Relaxed surfaces of CrTi2N3 (C2/m)

Miller indices refer to the conventional cell with roughly a = 5.2 Å, b = 8.9 Å, c = 5.2 Å, beta = 109.5°. A slab's termination, or an adsorbate's site, needn't be the most stable one. Unless it was free, the lattice is the bulk crystal's, which may come from another functional.

A (10-1) slab (20 Cr, 60 N and 40 Ti atoms), relaxed in r2SCAN:
120
Lattice="8.9207 0 0 0 11.8806 0 0 0 23.1573" pbc="T T F"
N 0 1.495 7.292
N 2.974 1.482 7.345
N 5.946 1.482 7.345
N 0 4.38 7.343
N 2.989 4.411 7.327
N 5.932 4.411 7.327
Cr 1.509 5.93 7.299
Cr 7.412 5.93 7.299
N 0 7.435 7.292
N 2.974 7.423 7.345
N 5.946 7.423 7.345
N 0 10.321 7.343
N 2.989 10.351 7.327
N 5.932 10.351 7.327
Cr 1.509 11.87 7.299
Cr 7.412 11.87 7.299
Ti 1.48 2.935 7.464
Ti 7.44 2.935 7.464
Ti 4.46 2.957 7.488
Ti 4.46 5.926 7.483
Ti 1.48 8.876 7.464
Ti 4.46 8.898 7.488
Ti 7.44 8.876 7.464
Ti 4.46 11.866 7.483
N 4.46 2.94 9.44
N 4.46 8.881 9.44
N 1.494 0 9.487
N 4.46 0.028 9.471
N 7.426 0 9.487
Ti 0 1.434 9.464
Cr 2.964 1.455 9.456
Cr 5.957 1.455 9.456
N 1.506 2.953 9.471
N 7.415 2.953 9.471
Ti 0 4.515 9.465
Ti 2.923 4.494 9.463
Ti 5.997 4.494 9.463
N 1.494 5.941 9.487
N 7.426 5.941 9.487
N 4.46 5.968 9.471
Ti 0 7.374 9.464
Cr 2.964 7.396 9.456
Cr 5.957 7.396 9.456
N 1.506 8.893 9.471
N 7.415 8.893 9.471
Ti 2.923 10.434 9.463
Ti 5.997 10.434 9.463
Ti 0 10.455 9.465
N 0 1.509 11.603
N 2.952 1.491 11.562
N 5.969 1.491 11.562
Cr 1.497 2.966 11.579
Ti 4.46 2.966 11.579
Cr 7.424 2.966 11.579
N 0 4.422 11.554
N 2.952 4.441 11.595
N 5.969 4.441 11.595
Ti 1.517 5.936 11.579
Ti 4.46 5.936 11.579
Ti 7.404 5.936 11.579
N 0 7.45 11.603
N 2.952 7.431 11.562
N 5.969 7.431 11.562
Cr 1.497 8.906 11.579
Ti 4.46 8.906 11.579
Cr 7.424 8.906 11.579
N 0 10.363 11.554
N 2.952 10.381 11.595
N 5.969 10.381 11.595
Ti 1.517 11.876 11.579
Ti 4.46 11.876 11.579
Ti 7.404 11.876 11.579
Ti 0 1.417 13.692
Ti 2.923 1.438 13.694
Ti 5.997 1.438 13.694
N 1.506 2.979 13.687
N 4.46 2.991 13.717
N 7.415 2.979 13.687
Ti 0 4.498 13.693
Cr 2.964 4.476 13.701
Cr 5.957 4.476 13.701
N 1.494 5.931 13.67
N 4.46 5.904 13.686
N 7.426 5.931 13.67
Ti 0 7.357 13.692
Ti 2.923 7.378 13.694
Ti 5.997 7.378 13.694
N 1.506 8.919 13.687
N 4.46 8.932 13.717
N 7.415 8.919 13.687
Ti 0 10.438 13.693
Cr 2.964 10.417 13.701
Cr 5.957 10.417 13.701
N 4.46 11.844 13.686
N 1.494 11.872 13.67
N 7.426 11.872 13.67
Ti 4.46 0.006 15.675
Ti 1.48 2.996 15.693
Ti 4.46 2.974 15.669
Ti 7.44 2.996 15.693
Ti 4.46 5.946 15.675
Ti 1.48 8.937 15.693
Ti 4.46 8.915 15.669
Ti 7.44 8.937 15.693
N 2.989 1.521 15.831
N 5.932 1.521 15.831
N 0 1.551 15.815
N 2.974 4.449 15.812
N 5.946 4.449 15.812
N 0 7.491 15.815
N 2.989 7.461 15.831
N 5.932 7.461 15.831
N 2.974 10.389 15.812
N 5.946 10.389 15.812
Cr 1.509 0.002 15.858
Cr 7.412 0.002 15.858
N 0 4.436 15.866
Cr 1.509 5.942 15.858
Cr 7.412 5.942 15.858
N 0 10.377 15.866

A (131) slab (20 Cr, 60 N and 40 Ti atoms), relaxed in r2SCAN:
120
Lattice="8.9153 0 0 -2.9798 11.8958 0 0 0 23.1516" pbc="T T F"
Cr 3.674 0.732 7.302
Cr 6.693 0.749 7.271
N 2.219 2.237 7.346
N 5.183 2.247 7.302
N 8.162 2.229 7.334
N -0.756 5.144 7.346
N 2.231 5.167 7.305
N 5.165 5.153 7.32
Cr 0.745 6.697 7.271
Cr 6.642 6.68 7.302
N -0.764 8.195 7.302
N 2.214 8.177 7.334
N 5.186 8.185 7.346
N -0.783 11.101 7.32
N 2.212 11.092 7.346
N 5.199 11.115 7.305
Ti 0.712 0.717 7.472
Ti 0.747 3.738 7.474
Ti 3.722 3.67 7.476
Ti 6.671 3.683 7.471
Ti 3.68 6.665 7.472
Ti -2.226 9.617 7.476
Ti 0.723 9.631 7.471
Ti 3.715 9.686 7.474
N 0.737 0.777 9.427
Cr 8.15 2.226 9.437
N 0.724 3.683 9.439
N 3.704 6.725 9.427
Cr 2.202 8.174 9.437
N 3.692 9.631 9.439
N 3.69 0.747 9.478
N 6.696 0.745 9.523
Ti 5.195 2.141 9.5
Cr 2.231 2.224 9.454
N 3.685 3.705 9.457
N 6.709 3.701 9.467
Ti 2.161 5.25 9.461
Ti 5.248 5.248 9.483
Ti -0.751 5.27 9.455
N 0.748 6.693 9.523
N 6.658 6.695 9.478
Ti -0.753 8.089 9.5
Cr 5.199 8.171 9.454
N 0.761 9.649 9.467
N -2.263 9.653 9.457
Ti -0.7 11.196 9.483
Ti 2.217 11.218 9.455
Ti 5.129 11.198 9.461
Ti 0.725 0.727 11.484
Ti 3.692 6.675 11.484
Ti 3.71 0.743 11.576
N 2.24 2.237 11.565
N 8.144 2.235 11.551
N 5.197 2.269 11.596
Ti 0.736 3.717 11.576
Cr 3.696 3.717 11.589
Cr 6.692 3.716 11.562
N -0.768 5.196 11.587
N 2.244 5.198 11.601
N 5.19 5.164 11.556
Ti 6.678 6.69 11.576
N -0.75 8.217 11.596
N 2.197 8.183 11.551
N 5.208 8.185 11.565
Cr -2.252 9.665 11.589
Cr 0.745 9.664 11.562
Ti 3.704 9.664 11.576
N -0.757 11.112 11.556
N 2.2 11.144 11.587
N 5.211 11.145 11.601
Ti 6.695 0.758 11.667
Ti 0.748 6.706 11.667
N 0.724 0.74 13.628
N 3.692 6.688 13.628
N 3.73 0.738 13.673
N 6.683 0.709 13.725
Ti 2.223 2.163 13.696
Ti 5.14 2.185 13.669
Ti 8.227 2.183 13.691
N 0.748 3.75 13.712
N 3.679 3.732 13.685
N 6.703 3.728 13.694
Cr -0.759 5.209 13.697
Cr 2.238 5.207 13.714
Ti 5.193 5.292 13.652
N 0.736 6.656 13.725
N 6.698 6.686 13.673
Ti -0.807 8.133 13.669
Ti 2.279 8.131 13.691
Ti 5.191 8.11 13.696
N -2.268 9.68 13.685
N 0.756 9.676 13.694
N 3.716 9.698 13.712
Ti -0.755 11.24 13.652
Cr 2.209 11.157 13.697
Cr 5.205 11.155 13.714
Ti 6.708 0.768 15.68
Ti 0.725 3.695 15.677
Ti 3.717 3.75 15.68
Ti 6.666 3.763 15.676
Ti 0.76 6.716 15.68
Ti 3.693 9.643 15.677
Ti -2.23 9.698 15.68
Ti 0.718 9.711 15.676
Cr 3.746 0.753 15.849
N 2.229 2.289 15.806
N 5.223 2.28 15.831
N 8.157 2.266 15.846
N -0.746 5.196 15.805
N 2.226 5.204 15.818
N 5.204 5.186 15.85
Cr 6.714 6.701 15.849
N -0.725 8.228 15.831
N 2.209 8.214 15.846
N 5.196 8.237 15.806
N -0.743 11.134 15.85
N 2.222 11.144 15.805
N 5.194 11.152 15.818
Cr 0.727 0.736 15.881
Cr 3.695 6.684 15.881
